Relaxed surfaces of SiBNi4 (P4/nbm)

Miller indices refer to the conventional cell with roughly a = 5.1 Å, c = 4.4 Å. A slab's termination, or an adsorbate's site, needn't be the most stable one. Unless it was free, the lattice is the bulk crystal's, which may come from another functional.

A (111) slab (8 B, 32 Ni and 8 Si atoms), relaxed in r2SCAN with the first 19 atoms held:
48
Lattice="6.7972 0 0 2.948 6.1247 0 0 0 24.6541" pbc="T T F"
Ni 5.928 5.862 10.174
Si 0.901 0.566 10.455
Si 5.774 3.629 10.455
Ni 3.695 4.458 10.735
Ni 2.33 2.186 11.106
Ni 7.853 4.214 11.106
Ni 6.27 1.804 11.685
B 4.3 2.702 11.861
B 9.173 5.765 11.861
Ni 4.255 0.538 12.037
Ni 1.397 0.157 12.617
Ni 5.62 4.253 12.617
Ni 2.98 4.009 12.988
Si 2.826 1.776 13.268
Si 7.699 4.838 13.268
Ni 7.544 2.605 13.548
Ni 6.179 0.333 13.919
Ni 4.905 2.361 13.919
Ni 6.27 6.076 14.498
Ni 1.757 1.808 7.244
Ni 7.264 3.862 7.244
Si 3.865 2.42 7.444
Si 8.729 5.495 7.444
Ni 5.891 1.567 7.635
Ni 3.645 0.155 7.916
Ni 5.193 4.011 8.361
Ni 3.942 6.002 8.361
Ni 2.528 3.725 8.794
B 2.43 1.505 9.06
B 7.282 4.599 9.06
Ni 7.289 2.445 9.288
Ni 4.331 2.003 9.776
Ni 8.556 6.096 9.776
B 1.319 0.805 14.689
B 6.17 3.901 14.689
Ni 4.214 4.784 14.928
Ni 2.716 2.448 15.338
Ni 8.256 4.448 15.338
Ni 6.781 2.126 15.73
Si 6.612 0.017 16.337
Si 4.807 2.888 16.337
Ni 1.961 0.536 16.624
Ni 4.438 0.653 16.592
Ni 6.206 4.596 16.624
B 3.064 2.095 17.281
Ni 3.324 4.225 17.253
B 8.089 4.915 17.281
Ni 8.121 2.968 17.415

A (101) slab (8 B, 32 Ni and 8 Si atoms), relaxed in r2SCAN:
48
Lattice="5.1151 0 0 0 6.7972 0 0 0 26.4637" pbc="T T F"
Si 2.635 1.018 7.126
Ni 0.898 6.292 7.114
Ni 3.441 3.162 7.281
B 5.111 4.371 7.497
Ni 3.494 5.718 7.586
Ni 0.901 2.489 7.697
Ni 4.279 1.203 8.732
Ni 1.734 4.494 8.667
B 2.563 2.484 8.965
Si 0.002 5.931 9.051
Ni 1.773 0.532 9.293
Ni 4.324 3.828 9.367
Ni 0.889 2.495 10.359
Ni 3.398 6.063 10.504
B 0.02 0.575 10.696
Si 2.544 3.969 10.709
Ni 3.418 1.875 10.886
Ni 0.849 5.41 11.065
Ni 1.722 0.625 12.049
Ni 4.259 4.122 12.164
Si 5.107 2.043 12.377
B 2.56 5.45 12.397
Ni 4.275 6.766 12.623
Ni 1.701 3.474 12.737
Ni 0.857 5.492 13.727
Ni 3.397 2.2 13.84
Si 2.566 0.126 14.087
B 5.113 3.516 14.067
Ni 3.414 4.844 14.299
Ni 0.835 1.544 14.414
Ni 1.708 3.556 15.399
Ni 4.254 0.293 15.578
B 2.538 1.594 15.768
Si 0.013 4.997 15.755
Ni 4.275 2.903 15.96
Ni 1.669 6.471 16.104
Ni 3.348 5.139 17.097
Ni 0.784 1.636 17.171
Si 2.555 3.035 17.413
B 5.11 6.482 17.499
Ni 3.393 0.966 17.731
Ni 0.824 4.473 17.797
Ni 1.656 6.477 18.767
Ni 4.178 3.248 18.878
B 2.561 4.596 18.966
Ni 4.232 5.804 19.182
Si 5.038 1.151 19.338
Ni 1.66 2.674 19.349

A (001) slab (6 B, 24 Ni and 6 Si atoms), relaxed in r2SCAN:
36
Lattice="5.1151 0 0 0 5.1151 0 0 0 27.4092" pbc="T T F"
Si 2.558 2.558 7.035
Ni 1.715 0.865 8.262
Ni 4.25 1.715 8.262
Ni 0.865 3.401 8.262
Ni 3.401 4.25 8.262
B 0 0 9.055
B 2.558 2.558 9.207
Ni 3.41 0.835 10.287
Ni 0.835 1.705 10.287
Ni 4.28 3.41 10.287
Ni 1.705 4.28 10.287
Si 0 0 11.459
Si 2.558 2.558 11.463
Ni 1.712 0.846 12.668
Ni 4.269 1.712 12.668
Ni 0.846 3.403 12.668
Ni 3.403 4.269 12.668
B 0 0 13.703
B 2.558 2.558 13.706
Ni 3.403 0.845 14.741
Ni 0.845 1.712 14.741
Ni 4.27 3.403 14.741
Ni 1.712 4.27 14.741
Si 0 0 15.946
Si 2.558 2.558 15.95
Ni 1.723 0.853 17.123
Ni 4.262 1.723 17.123
Ni 0.853 3.392 17.123
Ni 3.392 4.262 17.123
B 0 0 18.202
B 2.558 2.558 18.354
Ni 3.423 0.843 19.147
Ni 0.843 1.692 19.147
Ni 4.272 3.423 19.147
Ni 1.692 4.272 19.147
Si 0 0 20.374

A (112) slab (12 B, 48 Ni and 12 Si atoms), relaxed in r2SCAN:
72
Lattice="7.2339 0 0 0 8.5069 0 0 0 24.8978" pbc="T T F"
Ni 1.808 6.691 7.316
Ni 1.808 2.503 7.358
Si 3.657 7.836 7.491
Si 7.194 7.836 7.491
Ni 4.184 5.587 7.691
Ni 6.666 5.587 7.691
B 0.141 3.494 7.767
B 3.476 3.494 7.767
Ni 4.176 1.478 7.863
Ni 6.675 1.478 7.863
Ni 1.808 4.632 8.316
Ni 1.808 0.424 8.396
Ni 5.425 3.546 8.406
Ni 5.425 7.908 8.928
B 3.626 0.441 9.542
B 7.224 0.441 9.542
Ni 0.627 2.551 9.624
Ni 2.99 2.551 9.624
Si 3.689 4.677 9.602
Si 7.162 4.677 9.602
Ni 0.598 6.892 9.623
Ni 3.019 6.892 9.623
Ni 5.425 1.571 10.127
Ni 5.425 5.908 10.272
Ni 1.808 0.486 10.791
Ni 1.808 4.823 10.921
Ni 4.224 7.976 11.393
Ni 6.627 7.976 11.393
Si 3.626 1.619 11.529
Si 7.225 1.619 11.529
B 0 5.898 11.46
B 3.617 5.898 11.46
Ni 4.23 3.801 11.592
Ni 6.62 3.801 11.592
Ni 1.808 6.949 12.042
Ni 1.808 2.784 12.224
Ni 5.425 5.918 12.673
Ni 5.425 1.753 12.856
Ni 0.614 4.901 13.305
Ni 3.003 4.901 13.305
B 0 2.804 13.438
B 3.617 2.804 13.438
Si 0.009 7.083 13.369
Si 3.608 7.083 13.369
Ni 0.607 0.726 13.505
Ni 3.01 0.726 13.505
Ni 5.425 3.879 13.976
Ni 5.425 8.216 14.107
Ni 1.808 2.794 14.626
Ni 1.808 7.131 14.771
Ni 4.215 1.81 15.274
Ni 6.636 1.81 15.274
Si 0.072 4.025 15.296
Si 3.545 4.025 15.296
Ni 4.244 6.151 15.273
Ni 6.607 6.151 15.273
B 0.01 8.261 15.356
B 3.607 8.261 15.356
Ni 1.808 0.794 15.969
Ni 1.808 5.156 16.492
Ni 5.425 8.278 16.502
Ni 5.425 4.07 16.581
Ni 0.559 7.224 17.035
Ni 3.058 7.224 17.035
B 3.758 5.208 17.131
B 7.093 5.208 17.131
Ni 0.567 3.115 17.207
Ni 3.049 3.115 17.207
Si 0.04 0.866 17.406
Si 3.577 0.866 17.406
Ni 5.425 6.199 17.54
Ni 5.425 2.011 17.582

A (211) slab (12 B, 48 Ni and 12 Si atoms), relaxed in r2SCAN:
72
Lattice="6.7972 0 0 0.9013 8.459 0 0 0 25.1834" pbc="T T F"
Si 0.948 8.449 6.893
Ni 3.528 1.554 7.218
B 0.483 4.131 7.278
Ni 3.663 6.004 7.383
Ni 5.308 3.426 7.495
Ni 1.047 6.23 7.492
Ni 5.639 7.824 7.528
Ni 0.521 2.116 7.559
Si 5.771 5.579 7.734
B 5.408 1.334 7.937
Ni 2.342 4.032 7.928
Ni 2.954 8.234 7.861
Si 3.825 2.689 9.005
B 4.305 6.927 9.008
Ni 6.639 0.107 9.225
Ni 7.113 4.268 9.259
Ni 4.006 0.469 9.528
Ni 4.376 4.82 9.535
Ni 2.309 6.131 9.512
Ni 1.749 1.996 9.575
Ni 5.91 2.307 9.844
Ni 6.252 6.641 9.836
B 2.361 4.023 10.034
Si 2.819 8.255 10.066
B 0.444 1.135 11.066
Si 0.897 5.387 11.092
Ni 4.275 6.933 11.181
Ni 3.701 2.807 11.255
Ni 5.275 0.352 11.535
Ni 1.053 3.172 11.561
Ni 5.617 4.684 11.598
Ni 1.38 7.503 11.629
Ni 2.989 5.021 11.851
Ni 2.423 0.901 11.951
Si 5.773 2.488 12.083
B 6.219 6.716 12.069
B 4.305 3.811 13.114
Si 4.751 8.038 13.1
Ni 0.402 1.167 13.233
Ni 0.739 5.505 13.333
Ni 4.348 1.716 13.648
Ni 2.348 3.024 13.554
Ni 4.907 5.843 13.585
Ni 2.674 7.355 13.622
Ni 6.823 7.72 13.929
Ni 6.25 3.594 14.003
B 2.382 0.932 14.118
Si 2.83 5.14 14.091
Si 0.908 2.272 15.117
B 1.366 6.504 15.149
Ni 4.272 3.885 15.347
Ni 4.615 8.219 15.34
Ni 1.077 0.072 15.608
Ni 6.148 5.707 15.648
Ni 5.617 1.599 15.655
Ni 1.418 4.396 15.671
Ni 3.411 6.259 15.924
Ni 2.984 1.961 15.958
B 6.219 3.6 16.175
Si 6.699 7.838 16.178
B 4.216 0.734 17.247
Ni 0.773 2.293 17.322
Ni 1.385 6.494 17.256
Si 4.754 4.948 17.449
Ni 3.207 8.411 17.624
Ni 4.885 2.703 17.656
Ni 2.68 4.297 17.691
Ni 5.216 7.101 17.688
Ni 6.861 4.522 17.801
B 3.244 6.395 17.905
Ni 6.095 0.514 17.965
Si 2.779 2.078 18.291

A (110) slab (6 B, 24 Ni and 6 Si atoms), relaxed in r2SCAN with the first 12 atoms held:
36
Lattice="4.4764 0 0 0 7.2339 0 0 0 23.6331" pbc="T T F"
Ni 1.202 1.808 10.607
Ni 3.274 5.425 10.607
Si 0 0 11.218
B 2.238 0 11.218
Si 0 3.617 11.218
B 2.238 3.617 11.218
Ni 3.274 1.808 11.828
Ni 1.202 5.425 11.828
Ni 1.202 0.611 13.026
Ni 1.202 3.006 13.026
Ni 3.274 4.228 13.026
Ni 3.274 6.623 13.026
Ni 3.21 1.808 7.215
Ni 1.266 5.425 7.215
Si 0 0 7.368
Si 0 3.617 7.368
B 2.238 0 7.724
B 2.238 3.617 7.724
Ni 1.086 1.808 8.214
Ni 3.39 5.425 8.214
Ni 3.295 0.594 9.406
Ni 3.295 3.023 9.406
Ni 1.182 4.211 9.406
Ni 1.182 6.64 9.406
Ni 3.239 1.808 14.197
Ni 1.237 5.425 14.197
Si 0 0 14.822
Si 0 3.617 14.822
B 2.238 0 14.879
B 2.238 3.617 14.879
Ni 1.183 1.808 15.566
Ni 3.294 5.425 15.566
Ni 3.273 0.603 16.52
Ni 3.273 3.014 16.52
Ni 1.203 4.219 16.52
Ni 1.203 6.631 16.52

A (332) slab (20 B, 80 Ni and 20 Si atoms), relaxed in r2SCAN with the first 36 atoms held:
120
Lattice="7.2339 0 0 0 15.2536 0 0 0 24.673" pbc="T T F"
Ni 1.808 3.683 11.222
Ni 1.808 8.76 11.236
Ni 0.611 13.848 11.229
Ni 3.006 13.848 11.229
Ni 1.808 1.279 11.314
B 0 2.481 11.268
B 3.617 2.481 11.268
Ni 0.611 6.367 11.307
Ni 3.006 6.367 11.307
Si 0 10.108 11.268
Si 3.617 10.108 11.268
Ni 1.808 11.456 11.3
Ni 5.425 3.104 12.297
Si 0 4.451 12.33
Si 3.617 4.451 12.33
Ni 4.228 8.192 12.29
Ni 6.623 8.192 12.29
B 0 12.078 12.33
B 3.617 12.078 12.33
Ni 5.425 13.28 12.283
Ni 4.228 0.711 12.369
Ni 6.623 0.711 12.369
Ni 5.425 5.799 12.362
Ni 5.425 10.876 12.376
Ni 1.808 7.624 13.345
Ni 1.808 0.143 13.423
Ni 0.611 2.536 13.352
Ni 3.006 2.536 13.352
Ni 1.808 5.22 13.437
B 0 6.422 13.391
B 3.617 6.422 13.391
Ni 0.611 10.308 13.43
Ni 3.006 10.308 13.43
Ni 1.808 12.701 13.359
Si 0 14.049 13.391
Si 3.617 14.049 13.391
Si 3.624 2.246 6.961
Si 7.227 2.246 6.961
Ni 1.808 0.964 7.194
Ni 1.808 3.511 7.233
Ni 0.596 13.818 7.307
Ni 3.021 13.818 7.307
Si 3.62 11.78 7.888
Si 7.23 11.78 7.888
Ni 4.248 0.414 8.123
Ni 6.603 0.414 8.123
Ni 5.425 2.898 8.095
Ni 5.425 5.275 8.124
Ni 5.425 13.226 8.092
B 3.635 4.099 8.186
B 7.216 4.099 8.186
Ni 4.23 8.183 8.34
Ni 6.621 8.183 8.34
Ni 5.425 10.584 8.308
Si 0.075 6.179 8.883
Si 3.542 6.179 8.883
Ni 1.808 12.462 9.143
Ni 1.808 4.842 9.165
Ni 1.808 7.609 9.161
Ni 0.627 10.005 9.151
Ni 2.989 10.005 9.151
B 3.633 13.751 9.164
B 7.218 13.751 9.164
Ni 1.808 14.94 9.164
Ni 0.609 2.438 9.253
Ni 3.008 2.438 9.253
Si 3.622 0.506 10.227
Si 7.228 0.506 10.227
Ni 5.425 1.874 10.245
Ni 4.223 4.315 10.181
Ni 6.628 4.315 10.181
Ni 5.425 6.822 10.206
B 0.004 8.088 10.224
B 3.613 8.088 10.224
Ni 5.425 9.276 10.241
Ni 4.224 12.033 10.214
Ni 6.627 12.033 10.214
Ni 5.425 14.4 10.167
Ni 4.234 4.617 14.433
Ni 6.617 4.617 14.433
Ni 5.425 7.073 14.4
Si 0.013 8.387 14.439
Si 3.603 8.387 14.439
Ni 5.425 9.739 14.417
B 3.636 0.831 14.46
B 7.214 0.831 14.46
Ni 5.425 2.056 14.498
Ni 4.219 12.118 14.483
Ni 6.632 12.118 14.483
Ni 5.425 14.831 14.503
Ni 1.808 1.449 15.4
Ni 0.588 6.477 15.469
Ni 3.029 6.477 15.469
B 0.008 10.358 15.501
B 3.609 10.358 15.501
Ni 1.808 11.59 15.476
Ni 0.623 14.162 15.473
Ni 2.994 14.162 15.473
Ni 1.808 9.086 15.613
Si 0.115 2.822 15.779
Si 3.502 2.822 15.779
Ni 1.808 4.346 15.756
Ni 4.191 0.797 16.428
Ni 6.66 0.797 16.428
B 3.786 4.877 16.38
B 7.064 4.877 16.38
Ni 5.425 6 16.441
Ni 5.425 3.6 16.538
Ni 4.235 8.551 16.499
Ni 6.615 8.551 16.499
Ni 5.425 10.853 16.547
Si 3.778 12.372 16.809
Si 7.073 12.372 16.809
Ni 5.425 13.941 16.819
Ni 1.808 0.159 17.338
Ni 0.606 10.415 17.367
Ni 3.011 10.415 17.367
B 0.14 14.414 17.396
B 3.477 14.414 17.396
Ni 1.808 13.041 17.572

A (102) slab (10 B, 40 Ni and 10 Si atoms), relaxed in r2SCAN:
60
Lattice="5.1151 0 0 0 11.1667 0 0 0 24.0381" pbc="T T F"
Si 5.087 1.933 7.316
Ni 0.807 5.415 7.402
Ni 4.617 10.941 7.414
B 0.153 7.279 7.577
Ni 0.929 9.1 7.665
Ni 3.589 8.56 7.929
Ni 4.166 3.841 7.973
Si 2.538 10.622 8.094
Ni 1.608 3.137 8.308
B 2.429 4.992 8.478
Ni 3.362 1.522 8.818
Ni 4.102 6.181 8.791
Ni 1.808 7.072 8.786
Ni 0.914 0.729 9.1
B 5.064 2.709 9.441
Si 5.109 8.233 9.483
Ni 0.736 4.799 9.848
Ni 4.262 10.34 9.801
Ni 1.76 9.556 10.092
Ni 3.353 3.874 10.175
B 2.568 0.326 10.366
Si 2.582 5.919 10.538
Ni 1.654 2.304 10.737
Ni 3.399 7.973 10.892
Ni 4.272 1.533 11.044
Ni 0.836 7.177 11.285
B 0.021 9.182 11.455
Si 5.105 3.583 11.561
Ni 0.873 11.125 11.696
Ni 4.261 5.633 12.01
Ni 3.412 10.368 12.028
Ni 1.684 4.876 12.342
Si 2.568 1.252 12.477
B 2.537 6.82 12.583
Ni 1.722 8.824 12.753
Ni 3.401 3.302 12.994
Ni 4.273 8.029 13.146
Ni 0.903 2.531 13.301
Si 5.09 10.082 13.5
B 5.104 4.508 13.672
Ni 4.319 0.961 13.863
Ni 0.798 6.446 13.946
Ni 1.822 0.036 14.19
Ni 3.411 5.661 14.237
B 2.609 2.125 14.597
Si 2.564 7.769 14.555
Ni 1.644 4.106 14.938
Ni 4.311 3.313 15.22
Ni 3.571 9.82 15.247
Ni 0.749 8.93 15.252
B 0.129 11.009 15.56
Ni 0.949 1.698 15.73
Si 0.02 5.379 15.944
Ni 3.507 0.994 16.065
Ni 4.083 7.442 16.109
Ni 1.628 6.902 16.373
B 2.405 8.723 16.461
Ni 3.055 5.061 16.624
Ni 1.751 10.586 16.636
Si 2.586 2.901 16.722

A (221) slab (14 B, 56 Ni and 14 Si atoms), relaxed in r2SCAN with the first 31 atoms held:
84
Lattice="7.2339 0 0 3.6169 9.6558 0 0 0 25.3834" pbc="T T F"
Ni 1.808 4.706 10.554
B 3.617 3.516 10.732
B 7.234 3.516 10.732
Ni 1.808 2.326 10.91
Ni 4.228 9.305 11.12
Ni 6.623 9.305 11.12
Ni 5.425 6.935 11.454
Si 3.617 5.591 11.57
Si 7.234 5.591 11.57
Ni 5.425 4.248 11.686
Ni 4.228 1.878 12.02
Ni 6.623 1.878 12.02
Ni 9.042 8.856 12.23
B 3.617 7.667 12.409
B 7.234 7.667 12.409
Ni 9.042 6.477 12.587
Ni 3.006 3.799 12.797
Ni 7.845 3.799 12.797
Ni 1.808 1.429 13.131
Si 3.617 0.086 13.247
Si 7.234 0.086 13.247
Ni 5.425 8.399 13.363
Ni 4.228 6.028 13.697
Ni 6.623 6.028 13.697
Ni 5.425 3.351 13.907
B 3.617 2.161 14.085
B 7.234 2.161 14.085
Ni 5.425 0.972 14.263
Ni 3.006 7.95 14.473
Ni 7.845 7.95 14.473
Ni 9.042 5.58 14.808
Ni 4.218 8.738 7.218
Ni 6.632 8.738 7.218
Ni 5.425 6.022 7.328
B 3.786 4.734 7.594
B 7.065 4.734 7.594
Ni 5.425 3.631 7.662
Ni 4.234 1.03 7.879
Ni 6.617 1.03 7.879
Si 3.465 6.842 7.985
Si 7.385 6.842 7.985
Ni 9.042 5.291 8.134
Ni 9.042 8.375 8.086
Ni 3.037 3.223 8.671
Ni 7.814 3.223 8.671
Ni 1.808 0.597 8.823
B 3.629 9.007 9.065
B 7.222 9.007 9.065
Ni 5.425 7.768 9.214
Ni 4.23 5.195 9.498
Ni 6.621 5.195 9.498
Ni 5.425 2.754 9.806
Si 3.603 1.439 9.905
Si 7.247 1.439 9.905
Ni 5.425 0.09 10.063
Ni 3.019 7.382 10.273
Ni 7.832 7.382 10.273
Si 3.611 4.235 14.904
Si 7.24 4.235 14.904
Ni 1.808 2.878 15.039
Ni 0.607 0.455 15.366
Ni 3.01 0.455 15.366
Ni 5.425 7.601 15.609
B 3.619 6.348 15.74
B 7.232 6.348 15.74
Ni 5.425 5.142 15.871
Ni 4.225 2.421 16.085
Ni 6.626 2.421 16.085
Ni 5.425 0.037 16.429
Ni 9.042 6.949 16.744
Si 3.543 8.397 16.859
Si 7.307 8.397 16.859
Ni 2.994 4.562 16.992
Ni 7.857 4.562 16.992
B 3.6 0.884 17.325
B 7.25 0.884 17.325
Ni 1.808 2.088 17.282
Ni 5.425 9.374 17.518
Ni 4.232 6.465 17.619
Ni 6.619 6.465 17.619
Ni 5.425 4.096 17.976
Ni 5.425 1.566 18.211
Si 3.609 2.852 18.343
Si 7.242 2.852 18.343

A (201) slab (10 B, 40 Ni and 10 Si atoms), relaxed in r2SCAN with the first 24 atoms held:
60
Lattice="5.1151 0 0 0 10.311 0 0 0 24.3333" pbc="T T F"
Ni 3.404 4.612 10.239
Ni 4.268 9.768 10.239
B 0 3.293 10.46
B 2.558 8.448 10.46
Ni 3.404 1.973 10.681
Ni 4.268 7.128 10.681
Ni 0.847 1.544 11.431
Ni 1.711 6.7 11.431
Si 2.558 0.08 11.57
Si 0 5.236 11.57
Ni 1.711 3.772 11.709
Ni 0.847 8.928 11.709
Ni 4.268 3.344 12.459
Ni 3.404 8.499 12.459
B 2.558 2.024 12.681
B 0 7.179 12.681
Ni 4.268 0.704 12.902
Ni 3.404 5.86 12.902
Ni 1.711 0.276 13.652
Ni 0.847 5.431 13.652
Si 2.558 3.967 13.791
Si 0 9.123 13.791
Ni 0.847 2.503 13.93
Ni 1.711 7.659 13.93
Si 2.624 2.578 7.022
Si 5.049 7.734 7.022
Ni 1.004 4.07 7.171
Ni 1.553 9.225 7.171
Ni 0.861 1.223 7.368
Ni 1.696 6.378 7.368
Ni 3.445 0.688 7.965
Ni 4.228 5.844 7.965
B 2.586 4.561 8.222
B 5.087 9.717 8.222
Ni 4.245 3.268 8.401
Ni 3.428 8.424 8.401
Ni 1.721 2.823 9.242
Ni 0.836 7.979 9.242
Si 5.088 1.365 9.343
Si 2.585 6.52 9.343
Ni 0.838 5.063 9.486
Ni 1.72 10.219 9.486
Ni 3.477 2.077 14.709
Ni 4.196 7.232 14.709
B 0.062 0.779 14.903
B 2.495 5.934 14.903
Ni 4.323 4.469 14.984
Ni 3.349 9.624 14.984
Ni 1.665 4.158 15.855
Ni 0.893 9.314 15.855
Ni 1.849 1.158 16.166
Ni 0.709 6.313 16.166
Si 0.18 2.596 16.251
Si 2.377 7.751 16.251
Ni 4.309 0.655 16.734
Ni 3.363 5.81 16.734
B 4.985 4.642 16.853
B 2.688 9.797 16.853
Ni 3.47 3.308 17.077
Ni 4.203 8.464 17.077

A (110) slab (12 B, 48 Ni and 12 Si atoms), relaxed in r2SCAN:
72
Lattice="7.2339 0 0 0 8.9528 0 0 0 24.8308" pbc="T T F"
Ni 0.632 5.752 7.177
Ni 2.985 5.752 7.177
Ni 4.249 7.677 7.177
Ni 6.602 7.677 7.177
Ni 5.425 5.724 8.213
Ni 1.808 7.705 8.213
Ni 5.425 1.227 8.304
Ni 1.808 3.25 8.304
Si 0.088 0.143 8.617
Si 3.528 0.143 8.617
Si 3.705 4.334 8.617
Si 7.145 4.334 8.617
B 0 6.715 8.831
B 3.617 6.715 8.831
B 0 2.238 8.945
B 3.617 2.238 8.945
Ni 1.808 5.573 9.421
Ni 5.425 7.857 9.421
Ni 1.808 1.21 9.505
Ni 5.425 3.266 9.505
Ni 4.212 5.654 10.539
Ni 6.639 5.654 10.539
Ni 0.595 7.775 10.539
Ni 3.022 7.775 10.539
Ni 4.22 1.178 10.637
Ni 6.631 1.178 10.637
Ni 0.603 3.298 10.637
Ni 3.014 3.298 10.637
Ni 1.808 5.656 11.779
Ni 5.425 7.773 11.779
Ni 1.808 1.221 11.866
Ni 5.425 3.256 11.866
Si 0.014 0 12.415
Si 3.603 0 12.415
Si 3.631 4.476 12.415
Si 7.22 4.476 12.415
B 0 6.715 12.362
B 3.617 6.715 12.362
B 0 2.238 12.468
B 3.617 2.238 12.468
Ni 5.425 5.697 12.965
Ni 1.808 7.732 12.965
Ni 5.425 1.18 13.052
Ni 1.808 3.297 13.052
Ni 0.603 5.654 14.193
Ni 3.014 5.654 14.193
Ni 4.22 7.775 14.193
Ni 6.631 7.775 14.193
Ni 0.595 1.178 14.292
Ni 3.022 1.178 14.292
Ni 4.212 3.299 14.292
Ni 6.639 3.299 14.292
Ni 5.425 5.687 15.326
Ni 1.808 7.742 15.326
Ni 5.425 1.096 15.409
Ni 1.808 3.38 15.409
B 0 6.715 15.886
B 3.617 6.715 15.886
B 0 2.238 16
B 3.617 2.238 16
Si 3.705 4.619 16.213
Si 7.145 4.619 16.213
Si 0.088 8.81 16.213
Si 3.528 8.81 16.213
Ni 1.808 5.703 16.527
Ni 5.425 7.726 16.527
Ni 1.808 1.248 16.618
Ni 5.425 3.229 16.618
Ni 4.249 1.276 17.654
Ni 6.602 1.276 17.654
Ni 0.632 3.201 17.654
Ni 2.985 3.201 17.654
